Relaxed crystal structures

Cs2MnSnTe4 (I-42m), relaxed in r2SCAN:
{"group": "I-42m", "cell": {"a": 9.256, "c": 7.443}, "sites": [["Cs", "4c", 0, 0.5, 0], ["Mn", "2a", 0, 0, 0], ["Sn", "2b", 0, 0, 0.5], ["Te", "8i", 0.1591, 0.1591, 0.2521]]}

Cs2Mn4SnTe3 (Amm2), relaxed in r2SCAN:
{"group": "Amm2", "cell": {"a": 6.382, "b": 6.381, "c": 16.078}, "sites": [["Mn", "8f", 0.2352, 0.2352, 0], ["Sn", "2a", 0, 0, 0.1061], ["Te", "2b", 0.5, 0.5, 0.0896], ["Te", "2b", 0.5, 0, 0.8965], ["Te", "2a", 0, 0.5, 0.8977], ["Cs", "2b", 0.5, 0, 0.2449], ["Cs", "2a", 0, 0.5, 0.2443]]}

Ba5Mn2Sn2Te3 (I4/mmm), relaxed in r2SCAN:
{"group": "I4/mmm", "cell": {"a": 4.923, "c": 37.822}, "sites": [["Mn", "4d", 0, 0.5, 0.25], ["Sn", "4e", 0, 0, 0.2085], ["Ba", "4e", 0, 0, 0.316], ["Ba", "4e", 0, 0, 0.0948], ["Ba", "2b", 0, 0, 0.5], ["Te", "2a", 0, 0, 0], ["Te", "4e", 0, 0, 0.4078]]}

Sr5Mn2Sn2Te3 (I4/mmm), relaxed in r2SCAN:
{"group": "I4/mmm", "cell": {"a": 4.713, "c": 35.862}, "sites": [["Mn", "4d", 0, 0.5, 0.25], ["Sn", "4e", 0, 0, 0.2042], ["Sr", "4e", 0, 0, 0.3172], ["Sr", "4e", 0, 0, 0.0956], ["Sr", "2b", 0, 0, 0.5], ["Te", "2a", 0, 0, 0], ["Te", "4e", 0, 0, 0.4078]]}

Ca5Mn2Sn2Te3 (I4/mmm), relaxed in r2SCAN:
{"group": "I4/mmm", "cell": {"a": 4.51, "c": 34.183}, "sites": [["Mn", "4d", 0, 0.5, 0.25], ["Sn", "4e", 0, 0, 0.2001], ["Ca", "4e", 0, 0, 0.3183], ["Ca", "4e", 0, 0, 0.0956], ["Ca", "2b", 0, 0, 0.5], ["Te", "2a", 0, 0, 0], ["Te", "4e", 0, 0, 0.4081]]}

MnSnTe2 (I41/amd), relaxed in r2SCAN:
{"group": "I4_1/amd", "origin": 1, "cell": {"a": 6.17, "c": 12.059}, "sites": [["Mn", "4a", 0, 0, 0], ["Sn", "4b", 0, 0, 0.5], ["Te", "8e", 0, 0, 0.2379]]}

Mg5Mn2Sn2Te3 (I4/mmm), relaxed in r2SCAN:
{"group": "I4/mmm", "cell": {"a": 4.253, "c": 31.479}, "sites": [["Mn", "4d", 0, 0.5, 0.25], ["Sn", "4e", 0, 0, 0.1931], ["Mg", "4e", 0, 0, 0.317], ["Mg", "4e", 0, 0, 0.0963], ["Mg", "2b", 0, 0, 0.5], ["Te", "2a", 0, 0, 0], ["Te", "4e", 0, 0, 0.4068]]}

Ca3MnSnTe2 (P4/nmm), relaxed in r2SCAN:
{"group": "P4/nmm", "origin": 2, "cell": {"a": 4.511, "c": 20.265}, "sites": [["Mn", "2a", 0.75, 0.25, 0], ["Sn", "2c", 0.25, 0.25, 0.0841], ["Ca", "2c", 0.25, 0.25, 0.2594], ["Te", "2c", 0.25, 0.25, 0.4195], ["Ca", "2c", 0.25, 0.25, 0.5765], ["Te", "2c", 0.25, 0.25, 0.733], ["Ca", "2c", 0.25, 0.25, 0.8847]]}

K2Mn4SnTe3 (Amm2), relaxed in r2SCAN:
{"group": "Amm2", "cell": {"a": 6.257, "b": 6.257, "c": 15.146}, "sites": [["Mn", "8f", 0.2357, 0.2353, 0], ["Sn", "2a", 0, 0, 0.1156], ["Te", "2b", 0.5, 0.5, 0.0976], ["Te", "2b", 0.5, 0, 0.887], ["Te", "2a", 0, 0.5, 0.8893], ["K", "2b", 0.5, 0, 0.2409], ["K", "2a", 0, 0.5, 0.2404]]}
